Relaxed structures from a DFT study of Nb on W's site in free-standing monolayer 2H-WSe2

They can include metastable forms and reference structures, such as a clean host or a free molecule. Learned potentials proposed many of the starting structures, and made any amorphous part.

A slab (NbSe72W35, charge +2, net moment 1 μB), relaxed in r2SCAN+rVV10:
108
Lattice="19.7951 0 0 -9.8975 17.143 0 0 0 19" pbc="T T F"
Se -0.002 1.946 7.812
Se 3.302 1.906 7.834
Se 6.603 1.903 7.832
Se 9.897 1.905 7.83
Se 13.197 1.906 7.833
Se 16.5 1.9 7.84
Se -1.651 4.778 7.826
Se 1.655 4.772 7.832
Se 4.95 4.764 7.832
Se 8.251 4.763 7.831
Se 11.548 4.76 7.832
Se 14.844 4.764 7.831
Se -3.298 7.621 7.832
Se 0 7.624 7.831
Se 3.302 7.625 7.829
Se 6.6 7.616 7.83
Se 9.897 7.618 7.832
Se 13.199 7.619 7.829
Se -4.945 10.473 7.831
Se -1.645 10.477 7.828
Se 1.649 10.475 7.829
Se 4.945 10.473 7.831
Se 8.25 10.475 7.833
Se 11.549 10.471 7.831
Se -6.584 13.322 7.826
Se -3.293 13.329 7.83
Se -0.001 13.331 7.829
Se 3.298 13.332 7.833
Se 6.587 13.319 7.825
Se 9.896 13.337 7.839
Se -8.212 16.166 7.812
Se -4.936 16.188 7.832
Se -1.642 16.189 7.829
Se 1.647 16.187 7.831
Se 4.931 16.185 7.824
Se 8.215 16.172 7.819
Nb 0.011 0.005 9.5
W 9.9 0 9.499
W 13.191 -0.001 9.499
W -1.65 2.886 9.5
W 1.654 2.868 9.5
W 4.954 2.858 9.499
W 8.249 2.859 9.499
W 11.545 2.853 9.499
W 14.848 2.86 9.5
W -3.301 5.716 9.5
W 0.001 5.722 9.5
W 3.303 5.726 9.5
W 6.601 5.713 9.5
W 9.9 5.714 9.5
W 13.196 5.718 9.499
W -4.947 8.571 9.499
W -1.649 8.578 9.499
W 1.652 8.572 9.499
W 4.952 8.571 9.5
W 8.245 8.57 9.499
W 11.55 8.567 9.499
W -6.596 11.424 9.499
W -3.293 11.424 9.499
W 0.003 11.428 9.499
W 3.295 11.426 9.499
W 6.594 11.422 9.5
W 9.903 11.427 9.5
W -8.224 14.269 9.499
W -4.94 14.28 9.499
W -1.647 14.285 9.499
W 1.645 14.282 9.499
W 4.95 14.285 9.5
W 8.221 14.266 9.5
W -6.586 17.14 9.499
W -3.287 17.139 9.499
W 6.568 17.127 9.5
Se -0.003 1.946 11.188
Se 3.302 1.906 11.165
Se 6.603 1.902 11.167
Se 9.897 1.905 11.168
Se 13.197 1.906 11.167
Se 16.499 1.9 11.16
Se -1.651 4.779 11.173
Se 1.655 4.772 11.167
Se 4.95 4.764 11.167
Se 8.251 4.763 11.168
Se 11.548 4.76 11.167
Se 14.844 4.764 11.168
Se -3.298 7.621 11.167
Se 0 7.624 11.168
Se 3.302 7.625 11.17
Se 6.6 7.616 11.169
Se 9.897 7.618 11.167
Se 13.199 7.619 11.169
Se -4.945 10.474 11.167
Se -1.645 10.478 11.17
Se 1.649 10.475 11.169
Se 4.945 10.473 11.168
Se 8.251 10.475 11.166
Se 11.55 10.472 11.168
Se -6.584 13.322 11.172
Se -3.293 13.329 11.168
Se -0.001 13.331 11.169
Se 3.298 13.332 11.166
Se 6.587 13.319 11.175
Se 9.896 13.337 11.16
Se -8.212 16.166 11.187
Se -4.936 16.188 11.167
Se -1.642 16.189 11.17
Se 1.647 16.187 11.168
Se 4.931 16.185 11.175
Se 8.215 16.171 11.181

A slab (NbSe72W35, charge +1), relaxed in r2SCAN+rVV10:
108
Lattice="19.7951 0 0 -9.8975 17.143 0 0 0 19" pbc="T T F"
Se 0.006 1.947 7.812
Se 3.296 1.897 7.842
Se 6.597 1.906 7.835
Se 9.903 1.904 7.832
Se 13.195 1.9 7.834
Se 16.49 1.907 7.832
Se -1.653 4.767 7.839
Se 1.652 4.78 7.826
Se 4.954 4.765 7.83
Se 8.249 4.757 7.833
Se 11.545 4.762 7.832
Se 14.849 4.764 7.834
Se -3.301 7.625 7.829
Se 0.003 7.626 7.83
Se 3.299 7.619 7.833
Se 6.596 7.62 7.831
Se 9.901 7.618 7.833
Se 13.198 7.613 7.832
Se -4.942 10.472 7.831
Se -1.647 10.472 7.831
Se 1.646 10.479 7.83
Se 4.949 10.475 7.833
Se 8.246 10.469 7.83
Se 11.545 10.475 7.836
Se -6.585 13.317 7.824
Se -3.298 13.332 7.836
Se 0.005 13.332 7.832
Se 3.294 13.327 7.83
Se 6.585 13.323 7.829
Se 9.903 13.336 7.841
Se -8.216 16.172 7.822
Se -4.927 16.184 7.822
Se -1.644 16.185 7.832
Se 1.644 16.188 7.83
Se 4.943 16.19 7.841
Se 8.213 16.164 7.811
W 9.896 0 9.5
W 16.495 0.008 9.501
Nb 19.78 0.005 9.5
W 1.65 2.889 9.499
W 4.945 2.864 9.498
W 8.252 2.851 9.499
W 11.55 2.86 9.5
W 14.843 2.857 9.501
W 18.138 2.854 9.5
W -3.301 5.729 9.5
W 0.004 5.727 9.499
W 3.304 5.712 9.499
W 6.601 5.717 9.499
W 9.895 5.714 9.499
W 13.196 5.709 9.5
W -4.951 8.571 9.5
W -1.649 8.568 9.5
W 1.651 8.579 9.499
W 4.946 8.572 9.499
W 8.248 8.567 9.499
W 11.554 8.57 9.499
W -6.59 11.421 9.499
W -3.293 11.424 9.499
W -0.003 11.429 9.5
W 3.295 11.424 9.5
W 6.601 11.424 9.499
W 9.888 11.426 9.499
W -8.216 14.263 9.499
W -4.953 14.288 9.499
W -1.643 14.28 9.5
W 1.652 14.286 9.5
W 4.938 14.275 9.5
W 8.226 14.271 9.5
W -6.56 17.122 9.499
W -3.291 17.139 9.499
W 3.286 17.137 9.501
Se 0.006 1.947 11.187
Se 3.297 1.897 11.155
Se 6.597 1.906 11.162
Se 9.902 1.905 11.167
Se 13.194 1.9 11.167
Se 16.491 1.908 11.169
Se -1.653 4.767 11.16
Se 1.652 4.78 11.172
Se 4.954 4.764 11.167
Se 8.248 4.758 11.164
Se 11.544 4.763 11.167
Se 14.849 4.765 11.166
Se -3.301 7.625 11.17
Se 0.003 7.626 11.168
Se 3.299 7.619 11.164
Se 6.596 7.62 11.166
Se 9.901 7.619 11.165
Se 13.198 7.614 11.167
Se -4.942 10.473 11.168
Se -1.648 10.472 11.168
Se 1.646 10.478 11.169
Se 4.949 10.475 11.165
Se 8.247 10.469 11.168
Se 11.545 10.475 11.163
Se -6.585 13.317 11.174
Se -3.299 13.332 11.162
Se 0.004 13.332 11.168
Se 3.294 13.326 11.17
Se 6.585 13.322 11.17
Se 9.903 13.336 11.157
Se -8.216 16.171 11.176
Se -4.928 16.184 11.176
Se -1.645 16.185 11.167
Se 1.643 16.188 11.17
Se 4.943 16.189 11.16
Se 8.214 16.163 11.189

A slab (NbSe72W35, charge +1, net moment 2 μB), relaxed in r2SCAN+rVV10:
108
Lattice="19.7951 0 0 -9.8975 17.143 0 0 0 19" pbc="T T F"
Se 0 1.945 7.814
Se 3.299 1.903 7.839
Se 6.601 1.904 7.834
Se 9.898 1.904 7.832
Se 13.195 1.904 7.833
Se 16.498 1.903 7.838
Se -1.653 4.776 7.827
Se 1.654 4.776 7.829
Se 4.951 4.763 7.833
Se 8.249 4.761 7.834
Se 11.547 4.762 7.834
Se 14.845 4.763 7.833
Se -3.3 7.623 7.832
Se 0 7.623 7.832
Se 3.3 7.623 7.831
Se 6.599 7.619 7.832
Se 9.898 7.618 7.834
Se 13.197 7.619 7.832
Se -4.945 10.473 7.833
Se -1.648 10.477 7.831
Se 1.648 10.477 7.831
Se 4.946 10.473 7.832
Se 8.248 10.474 7.834
Se 11.548 10.474 7.834
Se -6.588 13.322 7.831
Se -3.295 13.33 7.834
Se 0 13.331 7.831
Se 3.295 13.33 7.833
Se 6.588 13.322 7.83
Se 9.898 13.334 7.839
Se -8.212 16.169 7.814
Se -4.934 16.186 7.831
Se -1.645 16.188 7.833
Se 1.645 16.188 7.832
Se 4.934 16.185 7.828
Se 8.213 16.169 7.815
W 9.898 0 9.5
W -1.652 2.882 9.498
W 1.653 2.88 9.499
W 4.951 2.858 9.5
W 8.25 2.856 9.5
W 11.545 2.856 9.499
W 14.845 2.857 9.498
W -3.301 5.721 9.499
W 0 5.719 9.498
W 3.302 5.721 9.499
W 6.599 5.716 9.5
W 9.898 5.714 9.5
W 13.197 5.716 9.499
W -4.949 8.571 9.5
W -1.65 8.575 9.499
W 1.651 8.575 9.499
W 4.949 8.571 9.5
W 8.247 8.569 9.5
W 11.549 8.569 9.5
W -6.593 11.422 9.501
W -3.295 11.425 9.501
W 0 11.428 9.5
W 3.296 11.425 9.5
W 6.593 11.422 9.5
W 9.898 11.426 9.501
W -8.23 14.271 9.501
W -4.943 14.282 9.501
W -1.645 14.283 9.5
W 1.646 14.283 9.5
W 4.944 14.283 9.499
W 8.23 14.271 9.5
Nb -9.896 17.141 9.499
W -6.576 17.133 9.5
W -3.291 17.141 9.5
W 3.292 17.14 9.499
W 6.575 17.132 9.499
Se 0 1.945 11.183
Se 3.298 1.904 11.16
Se 6.601 1.905 11.166
Se 9.898 1.904 11.168
Se 13.195 1.904 11.165
Se 16.498 1.903 11.158
Se -1.653 4.776 11.169
Se 1.654 4.776 11.169
Se 4.95 4.763 11.166
Se 8.249 4.761 11.166
Se 11.547 4.761 11.165
Se 14.846 4.762 11.165
Se -3.299 7.622 11.167
Se 0 7.623 11.165
Se 3.3 7.623 11.167
Se 6.598 7.618 11.167
Se 9.898 7.618 11.167
Se 13.197 7.618 11.168
Se -4.945 10.473 11.168
Se -1.647 10.476 11.169
Se 1.648 10.476 11.168
Se 4.945 10.473 11.168
Se 8.247 10.474 11.166
Se 11.548 10.473 11.167
Se -6.588 13.322 11.171
Se -3.295 13.33 11.167
Se 0.001 13.331 11.169
Se 3.296 13.33 11.166
Se 6.588 13.322 11.17
Se 9.898 13.334 11.161
Se -8.212 16.17 11.186
Se -4.934 16.186 11.17
Se -1.645 16.188 11.168
Se 1.646 16.188 11.167
Se 4.934 16.186 11.17
Se 8.212 16.17 11.184

A slab (NbSe72W35, charge +1), relaxed in r2SCAN+rVV10:
108
Lattice="19.7951 0 0 -9.8975 17.143 0 0 0 19" pbc="T T F"
Se -0.002 1.949 7.806
Se 3.306 1.905 7.832
Se 6.599 1.902 7.836
Se 9.897 1.906 7.833
Se 13.199 1.904 7.837
Se 16.492 1.901 7.837
Se -1.651 4.771 7.836
Se 1.652 4.767 7.84
Se 4.95 4.767 7.832
Se 8.252 4.761 7.833
Se 11.545 4.759 7.833
Se 14.844 4.767 7.83
Se -3.3 7.62 7.833
Se 0 7.627 7.829
Se 3.302 7.622 7.831
Se 6.597 7.615 7.833
Se 9.897 7.62 7.835
Se 13.201 7.617 7.833
Se -4.946 10.476 7.835
Se -1.643 10.475 7.831
Se 1.646 10.473 7.832
Se 4.945 10.475 7.835
Se 8.252 10.473 7.835
Se 11.547 10.471 7.833
Se -6.577 13.317 7.822
Se -3.295 13.328 7.833
Se 0 13.334 7.833
Se 3.299 13.33 7.836
Se 6.579 13.316 7.82
Se 9.896 13.343 7.848
Se -8.215 16.164 7.82
Se -4.937 16.19 7.837
Se -1.64 16.187 7.829
Se 1.643 16.185 7.83
Se 4.934 16.189 7.831
Se 8.217 16.167 7.822
Nb 0.002 0.024 9.5
W 3.309 0.003 9.5
W 9.899 0.001 9.5
W -1.654 2.863 9.5
W 1.658 2.853 9.5
W 4.949 2.865 9.5
W 8.247 2.857 9.5
W 11.547 2.854 9.5
W 14.85 2.868 9.5
W -0.001 5.734 9.5
W 3.303 5.723 9.5
W 6.603 5.71 9.5
W 9.899 5.716 9.5
W 13.193 5.712 9.5
W 16.492 5.718 9.5
W -4.946 8.573 9.5
W -1.65 8.572 9.5
W 1.651 8.569 9.5
W 4.95 8.572 9.5
W 8.241 8.568 9.5
W 11.553 8.567 9.5
W -3.289 11.422 9.5
W 0.002 11.431 9.5
W 3.291 11.422 9.5
W 6.599 11.425 9.5
W 9.902 11.429 9.5
W 13.195 11.425 9.5
W -8.202 14.261 9.5
W -4.945 14.279 9.5
W -1.649 14.285 9.5
W 1.648 14.284 9.5
W 4.953 14.284 9.5
W 8.2 14.259 9.5
W -3.281 17.134 9.5
W 3.285 17.135 9.5
W 6.579 17.138 9.5
Se -0.002 1.949 11.194
Se 3.306 1.905 11.168
Se 6.599 1.902 11.164
Se 9.897 1.906 11.167
Se 13.199 1.904 11.163
Se 16.492 1.901 11.163
Se -1.65 4.771 11.164
Se 1.652 4.767 11.16
Se 4.95 4.767 11.168
Se 8.252 4.761 11.168
Se 11.545 4.759 11.167
Se 14.844 4.767 11.17
Se -3.3 7.62 11.167
Se 0 7.627 11.171
Se 3.302 7.622 11.169
Se 6.597 7.614 11.167
Se 9.897 7.62 11.165
Se 13.201 7.617 11.167
Se -4.946 10.476 11.165
Se -1.643 10.475 11.169
Se 1.646 10.473 11.169
Se 4.945 10.475 11.166
Se 8.252 10.473 11.165
Se 11.547 10.471 11.168
Se -6.577 13.317 11.178
Se -3.295 13.328 11.167
Se 0 13.334 11.168
Se 3.299 13.33 11.164
Se 6.579 13.316 11.181
Se 9.896 13.343 11.152
Se -8.216 16.164 11.18
Se -4.937 16.19 11.163
Se -1.64 16.187 11.171
Se 1.643 16.186 11.17
Se 4.934 16.189 11.169
Se 8.217 16.167 11.178

A slab (NbSe72W35, net moment 1 μB), relaxed in r2SCAN+rVV10:
108
Lattice="19.7951 0 0 -9.8975 17.143 0 0 0 19" pbc="T T F"
Se -0.002 1.942 7.82
Se 3.299 1.906 7.838
Se 6.603 1.903 7.833
Se 9.897 1.903 7.834
Se 13.196 1.905 7.834
Se 16.503 1.901 7.846
Se -1.653 4.781 7.825
Se 1.655 4.774 7.832
Se 4.949 4.761 7.836
Se 8.248 4.763 7.834
Se 11.549 4.761 7.836
Se 14.845 4.761 7.835
Se -3.298 7.622 7.835
Se 0 7.622 7.835
Se 3.3 7.625 7.831
Se 6.6 7.619 7.834
Se 9.897 7.617 7.834
Se 13.197 7.62 7.834
Se -4.945 10.473 7.833
Se -1.648 10.478 7.833
Se 1.65 10.476 7.834
Se 4.944 10.472 7.831
Se 8.247 10.476 7.836
Se 11.551 10.473 7.834
Se -6.591 13.325 7.838
Se -3.293 13.329 7.832
Se -0.001 13.33 7.833
Se 3.295 13.331 7.834
Se 6.592 13.323 7.836
Se 9.897 13.33 7.836
Se -8.211 16.169 7.809
Se -4.938 16.187 7.835
Se -1.646 16.188 7.834
Se 1.648 16.188 7.835
Se 4.931 16.183 7.826
Se 8.212 16.172 7.819
W 6.606 -0.001 9.5
W 13.194 0 9.5
W -1.649 2.896 9.499
W 1.656 2.876 9.499
W 4.954 2.853 9.499
W 8.249 2.858 9.499
W 11.545 2.854 9.5
W 14.845 2.855 9.5
W -3.299 5.718 9.5
W -0.001 5.717 9.499
W 3.301 5.727 9.499
W 6.598 5.715 9.499
W 9.898 5.713 9.499
W 13.198 5.718 9.5
W -4.947 8.571 9.5
W -1.649 8.578 9.5
W 1.651 8.574 9.499
W 4.948 8.571 9.499
W 8.249 8.571 9.499
W 11.546 8.57 9.5
W -6.592 11.42 9.5
W -3.297 11.427 9.5
W 0.001 11.427 9.5
W 3.299 11.427 9.5
W 6.588 11.419 9.5
W 9.902 11.425 9.5
W -8.245 14.278 9.5
W -4.935 14.279 9.5
W -1.647 14.283 9.5
W 1.644 14.281 9.5
W 4.942 14.284 9.5
W 8.242 14.272 9.5
Nb -9.885 17.133 9.5
W -6.587 17.139 9.5
W 0.001 17.141 9.5
W 6.567 17.122 9.5
Se -0.002 1.943 11.178
Se 3.299 1.907 11.161
Se 6.602 1.903 11.166
Se 9.896 1.903 11.165
Se 13.196 1.906 11.166
Se 16.503 1.901 11.154
Se -1.653 4.781 11.174
Se 1.656 4.775 11.166
Se 4.949 4.761 11.162
Se 8.248 4.763 11.165
Se 11.549 4.761 11.163
Se 14.845 4.761 11.164
Se -3.298 7.622 11.165
Se 0 7.622 11.164
Se 3.3 7.625 11.168
Se 6.6 7.618 11.164
Se 9.897 7.617 11.165
Se 13.197 7.62 11.166
Se -4.945 10.473 11.167
Se -1.648 10.478 11.167
Se 1.65 10.476 11.166
Se 4.944 10.471 11.168
Se 8.247 10.475 11.163
Se 11.55 10.473 11.166
Se -6.592 13.326 11.162
Se -3.293 13.329 11.169
Se -0.001 13.33 11.167
Se 3.295 13.331 11.166
Se 6.592 13.323 11.164
Se 9.897 13.33 11.164
Se -8.211 16.17 11.191
Se -4.938 16.187 11.164
Se -1.646 16.189 11.166
Se 1.648 16.188 11.164
Se 4.931 16.183 11.173
Se 8.212 16.172 11.181

A slab (NbSe72W35, charge +1, net moment 2 μB), relaxed in HSE06:
108
Lattice="19.7233 0 0 -9.8616 17.0809 0 0 0 19" pbc="T T F"
Se 0 1.937 7.82
Se 3.287 1.896 7.843
Se 6.577 1.898 7.837
Se 9.861 1.898 7.834
Se 13.146 1.898 7.835
Se 16.438 1.897 7.842
Se 4.932 4.746 7.837
Se 8.218 4.745 7.837
Se 11.504 4.745 7.837
Se 14.79 4.747 7.836
Se -1.648 4.76 7.83
Se 1.647 4.758 7.833
Se -3.288 7.596 7.836
Se 0 7.596 7.837
Se 3.288 7.595 7.835
Se 6.574 7.591 7.836
Se 9.862 7.591 7.837
Se 13.148 7.592 7.835
Se -4.927 10.436 7.836
Se -1.642 10.439 7.834
Se 1.642 10.439 7.834
Se 4.928 10.435 7.835
Se 8.217 10.436 7.837
Se 11.506 10.436 7.838
Se -6.564 13.275 7.834
Se -3.283 13.282 7.837
Se 0 13.283 7.834
Se 3.284 13.282 7.836
Se 6.565 13.275 7.833
Se 9.863 13.286 7.843
Se -8.182 16.112 7.818
Se -4.916 16.128 7.834
Se -1.639 16.13 7.836
Se 1.64 16.13 7.835
Se 4.916 16.127 7.83
Se 8.186 16.113 7.82
W 9.861 0.001 9.499
W 4.934 2.848 9.5
W 8.221 2.846 9.5
W 11.503 2.846 9.499
W 14.79 2.848 9.498
W -1.648 2.875 9.499
W 1.648 2.87 9.5
W -3.289 5.7 9.499
W -0.001 5.698 9.499
W 3.288 5.7 9.5
W 6.575 5.695 9.5
W 9.861 5.694 9.499
W 13.148 5.697 9.499
W -4.932 8.54 9.499
W -1.644 8.545 9.499
W 1.645 8.545 9.499
W 4.931 8.54 9.5
W 8.217 8.538 9.5
W 11.507 8.538 9.5
W -6.569 11.381 9.5
W -3.283 11.384 9.5
W 0 11.387 9.499
W 3.284 11.384 9.499
W 6.569 11.382 9.499
W 9.861 11.384 9.5
W -8.2 14.22 9.5
W -4.926 14.231 9.5
W -1.638 14.232 9.5
W 1.64 14.232 9.499
W 4.927 14.233 9.498
W 8.201 14.219 9.499
Nb -9.856 17.078 9.499
W -6.553 17.072 9.5
W -3.279 17.079 9.5
W 3.282 17.079 9.498
W 6.549 17.07 9.498
Se -0.001 1.937 11.178
Se 3.287 1.897 11.157
Se 6.577 1.898 11.163
Se 9.862 1.898 11.164
Se 13.147 1.898 11.161
Se 16.437 1.897 11.154
Se 4.932 4.746 11.162
Se 8.219 4.745 11.162
Se 11.505 4.745 11.161
Se 14.791 4.746 11.161
Se -1.648 4.76 11.167
Se 1.647 4.758 11.166
Se -3.288 7.595 11.162
Se 0 7.596 11.161
Se 3.288 7.595 11.163
Se 6.574 7.591 11.164
Se 9.862 7.591 11.162
Se 13.149 7.591 11.164
Se -4.927 10.435 11.164
Se -1.641 10.439 11.165
Se 1.642 10.439 11.164
Se 4.927 10.436 11.163
Se 8.217 10.436 11.162
Se 11.506 10.436 11.162
Se -6.564 13.275 11.166
Se -3.282 13.282 11.163
Se 0.001 13.283 11.164
Se 3.284 13.283 11.161
Se 6.565 13.275 11.165
Se 9.862 13.286 11.157
Se -8.183 16.112 11.182
Se -4.916 16.128 11.167
Se -1.638 16.13 11.164
Se 1.64 16.13 11.162
Se 4.916 16.128 11.166
Se 8.185 16.113 11.177

A slab (NbSe72W35, net moment 1 μB), relaxed in HSE06:
108
Lattice="19.7233 0 0 -9.8616 17.0809 0 0 0 19" pbc="T T F"
Se -0.001 1.935 7.829
Se 3.29 1.9 7.84
Se 6.579 1.897 7.837
Se 9.86 1.897 7.838
Se 13.147 1.898 7.838
Se 4.931 4.745 7.841
Se 8.219 4.746 7.838
Se 11.506 4.744 7.84
Se 14.791 4.745 7.839
Se -1.647 4.768 7.825
Se 1.649 4.756 7.838
Se -3.287 7.595 7.84
Se 0.001 7.595 7.84
Se 3.288 7.597 7.835
Se 6.575 7.591 7.838
Se 9.861 7.59 7.838
Se 13.148 7.593 7.837
Se -4.928 10.436 7.837
Se -1.643 10.441 7.836
Se 1.643 10.439 7.838
Se 4.926 10.434 7.835
Se 8.217 10.437 7.841
Se 11.508 10.435 7.837
Se -6.569 13.278 7.842
Se -3.282 13.282 7.835
Se -0.002 13.283 7.836
Se 3.284 13.282 7.84
Se 6.568 13.275 7.84
Se 9.862 13.281 7.839
Se -8.181 16.111 7.808
Se -4.922 16.13 7.841
Se -1.641 16.13 7.837
Se 1.641 16.13 7.84
Se 4.909 16.123 7.826
Se 8.185 16.115 7.83
Se 16.443 1.894 7.854
W 3.293 0 9.5
W 6.583 0.001 9.5
W 9.86 -0.001 9.5
W 13.148 -0.001 9.501
W 4.937 2.843 9.5
W 8.219 2.849 9.5
W 11.502 2.843 9.5
W 14.789 2.848 9.501
W -1.641 2.897 9.5
W 1.655 2.862 9.5
W -3.286 5.696 9.5
W -0.004 5.696 9.5
W 3.288 5.707 9.5
W 6.576 5.694 9.5
W 9.862 5.693 9.5
W 13.15 5.698 9.5
W -4.931 8.541 9.5
W -1.643 8.548 9.5
W 1.646 8.543 9.5
W 4.93 8.54 9.5
W 8.219 8.539 9.5
W 11.504 8.538 9.5
W -6.57 11.379 9.5
W -3.285 11.387 9.5
W 0 11.387 9.5
W 3.287 11.384 9.5
W 6.563 11.379 9.501
W 9.867 11.384 9.5
W -8.217 14.229 9.5
W -4.919 14.228 9.5
W -1.642 14.232 9.5
W 1.637 14.229 9.5
W 4.925 14.236 9.501
W 8.213 14.217 9.501
Nb -9.834 17.065 9.5
W 6.532 17.053 9.501
Se 16.443 1.894 11.147
Se -0.001 1.935 11.172
Se 3.29 1.899 11.16
Se 6.579 1.897 11.163
Se 9.86 1.897 11.163
Se 13.147 1.899 11.163
Se 4.931 4.745 11.159
Se 8.218 4.746 11.162
Se 11.506 4.744 11.16
Se 14.791 4.745 11.162
Se -1.646 4.768 11.175
Se 1.649 4.756 11.162
Se -3.287 7.596 11.161
Se 0 7.596 11.16
Se 3.288 7.597 11.165
Se 6.575 7.591 11.162
Se 9.861 7.59 11.162
Se 13.148 7.593 11.163
Se -4.928 10.436 11.163
Se -1.643 10.441 11.164
Se 1.643 10.438 11.163
Se 4.926 10.434 11.166
Se 8.217 10.437 11.16
Se 11.508 10.435 11.163
Se -6.569 13.279 11.158
Se -3.282 13.282 11.165
Se -0.002 13.282 11.164
Se 3.283 13.282 11.161
Se 6.568 13.275 11.161
Se 9.862 13.281 11.161
Se -8.18 16.11 11.192
Se -4.922 16.13 11.158
Se -1.641 16.13 11.163
Se 1.64 16.13 11.161
Se 4.909 16.123 11.176
Se 8.185 16.115 11.172

A slab (NbSe72W35, charge +2, net moment 1 μB), relaxed in HSE06:
108
Lattice="19.7233 0 0 -9.8616 17.0809 0 0 0 19" pbc="T T F"
Se -0.003 1.937 7.832
Se 3.291 1.899 7.837
Se 6.58 1.898 7.834
Se 9.861 1.898 7.833
Se 13.147 1.899 7.835
Se 4.933 4.746 7.838
Se 8.22 4.745 7.835
Se 11.505 4.744 7.838
Se 14.79 4.746 7.835
Se -1.647 4.774 7.816
Se 1.649 4.758 7.834
Se -3.289 7.595 7.838
Se 0.001 7.596 7.839
Se 3.289 7.597 7.832
Se 6.575 7.591 7.834
Se 9.861 7.59 7.835
Se 13.148 7.592 7.833
Se -4.927 10.436 7.834
Se -1.642 10.441 7.832
Se 1.642 10.438 7.834
Se 4.926 10.434 7.832
Se 8.218 10.436 7.838
Se 11.508 10.433 7.834
Se -6.567 13.275 7.839
Se -3.282 13.281 7.833
Se -0.002 13.282 7.832
Se 3.284 13.281 7.838
Se 6.566 13.273 7.834
Se 9.862 13.281 7.837
Se -8.175 16.107 7.804
Se -4.919 16.13 7.838
Se -1.639 16.13 7.835
Se 1.639 16.13 7.838
Se 4.903 16.12 7.816
Se 8.183 16.115 7.832
Se 16.445 1.892 7.855
W 3.296 0 9.5
W 6.585 0.001 9.5
W 9.86 0.003 9.5
W 13.15 -0.001 9.5
W 4.937 2.844 9.5
W 8.221 2.847 9.5
W 11.502 2.842 9.5
W 14.79 2.848 9.5
W -1.642 2.915 9.5
W 1.656 2.865 9.5
W -3.286 5.692 9.5
W -0.006 5.693 9.5
W 3.289 5.706 9.5
W 6.577 5.696 9.5
W 9.862 5.694 9.5
W 13.15 5.699 9.5
W -1.644 8.549 9.5
W 1.648 8.544 9.5
W 4.932 8.54 9.5
W 8.217 8.537 9.5
W 11.506 8.537 9.5
W 14.789 8.541 9.5
W -3.283 11.385 9.5
W 0 11.387 9.5
W 3.285 11.381 9.5
W 6.564 11.379 9.5
W 9.868 11.385 9.5
W 13.153 11.377 9.5
W -8.214 14.226 9.5
W -4.92 14.228 9.5
W -1.641 14.231 9.5
W 1.636 14.229 9.5
W 4.928 14.239 9.5
W 8.209 14.214 9.5
W 6.516 17.044 9.5
Nb -9.82 17.058 9.5
Se 16.445 1.893 11.145
Se -0.003 1.937 11.168
Se 3.291 1.899 11.163
Se 6.58 1.898 11.166
Se 9.861 1.898 11.167
Se 13.147 1.899 11.164
Se 4.933 4.746 11.162
Se 8.22 4.745 11.165
Se 11.505 4.744 11.162
Se 14.79 4.746 11.164
Se -1.647 4.774 11.183
Se 1.649 4.758 11.166
Se -3.289 7.595 11.162
Se 0.001 7.596 11.161
Se 3.289 7.597 11.168
Se 6.575 7.591 11.166
Se 9.861 7.59 11.165
Se 13.148 7.592 11.167
Se -4.927 10.436 11.166
Se -1.642 10.441 11.167
Se 1.642 10.438 11.166
Se 4.926 10.434 11.168
Se 8.218 10.436 11.162
Se 11.508 10.433 11.166
Se -6.567 13.275 11.161
Se -3.282 13.281 11.167
Se -0.002 13.282 11.168
Se 3.284 13.281 11.161
Se 6.566 13.273 11.165
Se 9.862 13.281 11.163
Se -8.175 16.107 11.196
Se -4.919 16.13 11.162
Se -1.64 16.13 11.165
Se 1.639 16.13 11.161
Se 4.903 16.12 11.183
Se 8.182 16.115 11.167
